Relaxed surfaces of Mg2Ir5AlB2 (P4/mbm)

Miller indices refer to the conventional cell with roughly a = 9.5 Å, c = 2.9 Å. A slab's termination, or an adsorbate's site, needn't be the most stable one. Unless it was free, the lattice is the bulk crystal's, which may come from another functional.

A (100) slab (2 Al, 4 B, 10 Ir and 4 Mg atoms), relaxed in r2SCAN with the first 10 atoms held:
20
Lattice="2.9195 0 0 0 9.3872 0 0 0 23.2308" pbc="T T F"
B 0 3.418 6.357
Ir 1.46 2 6.585
Al 0 9.306 6.917
Ir 1.46 4.772 7.035
Ir 1.46 7.458 7.86
B 0 5.959 8.214
Mg 0 3.036 8.749
Ir 1.46 0.669 9.101
Ir 1.46 5.362 9.775
Mg 0 7.729 10.127
B 0 1.182 10.592
Ir 1.46 2.671 11.08
Ir 1.46 0.018 11.769
Al 0 4.647 11.818
Ir 1.46 6.719 12.274
B 0 8.192 12.968
Mg 0 1.675 13.493
Ir 1.46 4.002 13.718
Ir 1.46 8.547 14.406
Mg 0 6.142 14.59

A (100) slab (2 Al, 4 B, 10 Ir and 4 Mg atoms), relaxed in r2SCAN with the first 10 atoms held:
20
Lattice="2.9195 0 0 0 9.3872 0 0 0 23.2308" pbc="T T F"
Mg 0 6.14 6.13
Ir 1.46 8.541 6.303
Ir 1.46 4.016 7.032
Mg 0 1.68 7.239
B 0 8.201 7.739
Ir 1.46 6.725 8.441
Ir 1.46 0 8.946
Al 0 4.694 8.946
Ir 1.46 2.684 9.614
B 0 1.181 10.127
Mg 0 7.786 10.619
Ir 1.46 5.39 10.974
Ir 1.46 0.684 11.623
Mg 0 3.146 11.872
B 0 5.993 12.526
Ir 1.46 7.486 12.881
Ir 1.46 4.809 13.703
Al 0 9.334 13.812
Ir 1.46 2.034 14.071
B 0 3.439 14.321

A (100) slab with CO added as an adsorbate (6 Al, 12 B, 1 C, 30 Ir, 12 Mg and 1 O atoms), relaxed in r2SCAN with the first 30 atoms held:
62
Lattice="8.7584 0 0 0 9.3872 0 0 0 23.2308" pbc="T T F"
B 0 3.418 6.357
B 2.919 3.418 6.357
B 5.839 3.418 6.357
Ir 1.46 2 6.585
Ir 4.379 2 6.585
Ir 7.299 2 6.585
Al 0 9.306 6.917
Al 2.919 9.306 6.917
Al 5.839 9.306 6.917
Ir 1.46 4.772 7.035
Ir 4.379 4.772 7.035
Ir 7.299 4.772 7.035
Ir 1.46 7.458 7.86
Ir 4.379 7.458 7.86
Ir 7.299 7.458 7.86
B 0 5.959 8.214
B 2.919 5.959 8.214
B 5.839 5.959 8.214
Mg 0 3.036 8.749
Mg 2.919 3.036 8.749
Mg 5.839 3.036 8.749
Ir 1.46 0.669 9.101
Ir 4.379 0.669 9.101
Ir 7.299 0.669 9.101
Ir 1.46 5.362 9.775
Ir 4.379 5.362 9.775
Ir 7.299 5.362 9.775
Mg 0 7.729 10.127
Mg 2.919 7.729 10.127
Mg 5.839 7.729 10.127
B 0.002 1.183 10.607
B 2.917 1.183 10.607
B 5.839 1.195 10.594
Ir 1.46 2.667 11.087
Ir 4.38 2.679 11.089
Ir 7.298 2.679 11.089
Al 0.037 4.693 11.73
Al 2.883 4.693 11.73
Ir 1.46 0.02 11.791
Ir 4.379 0.022 11.778
Ir 7.299 0.022 11.778
Al 5.839 4.625 11.88
Ir 4.381 6.698 12.3
Ir 7.297 6.698 12.3
Ir 1.46 6.762 12.341
B 5.839 8.177 12.922
B 2.955 8.205 12.975
B 8.723 8.205 12.975
Mg 5.839 1.871 13.429
Mg 0.012 1.547 13.592
Mg 2.907 1.547 13.593
Ir 1.46 4.005 13.719
Ir 4.122 4.009 13.689
Ir 7.556 4.008 13.689
Ir 4.444 8.513 14.413
Ir 7.233 8.512 14.413
Ir 1.46 8.585 14.508
Mg 5.839 5.946 14.56
Mg 0.009 6.233 14.653
Mg 2.911 6.233 14.654
C 1.457 9.201 16.266
O 1.456 0.18 17.361

A (100) slab with CO added as an adsorbate (6 Al, 12 B, 1 C, 30 Ir, 12 Mg and 1 O atoms), relaxed in r2SCAN with the first 30 atoms held:
62
Lattice="8.7584 0 0 0 9.3872 0 0 0 23.2308" pbc="T T F"
B 0 3.418 6.357
B 2.919 3.418 6.357
B 5.839 3.418 6.357
Ir 1.46 2 6.585
Ir 4.379 2 6.585
Ir 7.299 2 6.585
Al 0 9.306 6.917
Al 2.919 9.306 6.917
Al 5.839 9.306 6.917
Ir 1.46 4.772 7.035
Ir 4.379 4.772 7.035
Ir 7.299 4.772 7.035
Ir 1.46 7.458 7.86
Ir 4.379 7.458 7.86
Ir 7.299 7.458 7.86
B 0 5.959 8.214
B 2.919 5.959 8.214
B 5.839 5.959 8.214
Mg 0 3.036 8.749
Mg 2.919 3.036 8.749
Mg 5.839 3.036 8.749
Ir 1.46 0.669 9.101
Ir 4.379 0.669 9.101
Ir 7.299 0.669 9.101
Ir 1.46 5.362 9.775
Ir 4.379 5.362 9.775
Ir 7.299 5.362 9.775
Mg 0 7.729 10.127
Mg 2.919 7.729 10.127
Mg 5.839 7.729 10.127
B 0 1.189 10.595
B 2.914 1.181 10.602
B 5.844 1.181 10.602
Ir 1.456 2.677 11.096
Ir 4.379 2.66 11.093
Ir 7.302 2.677 11.096
Al 2.952 4.686 11.718
Al 5.806 4.686 11.718
Ir 1.458 0.021 11.787
Ir 4.379 0.014 11.776
Ir 7.3 0.021 11.787
Al 0 4.626 11.881
Ir 1.462 6.702 12.312
Ir 4.379 6.732 12.326
Ir 7.296 6.702 12.312
B 0 8.163 12.898
B 2.918 8.206 12.978
B 5.841 8.206 12.978
Mg 0 1.889 13.451
Mg 2.917 1.558 13.587
Mg 5.841 1.558 13.587
Ir 1.738 4.021 13.689
Ir 4.379 4.013 13.722
Ir 7.02 4.021 13.689
Ir 1.344 8.554 14.44
Ir 4.379 8.575 14.434
Ir 7.414 8.554 14.44
Mg 0 5.92 14.548
Mg 2.908 6.254 14.664
Mg 5.851 6.254 14.664
C 0 9.001 15.944
O 0 9.329 17.07
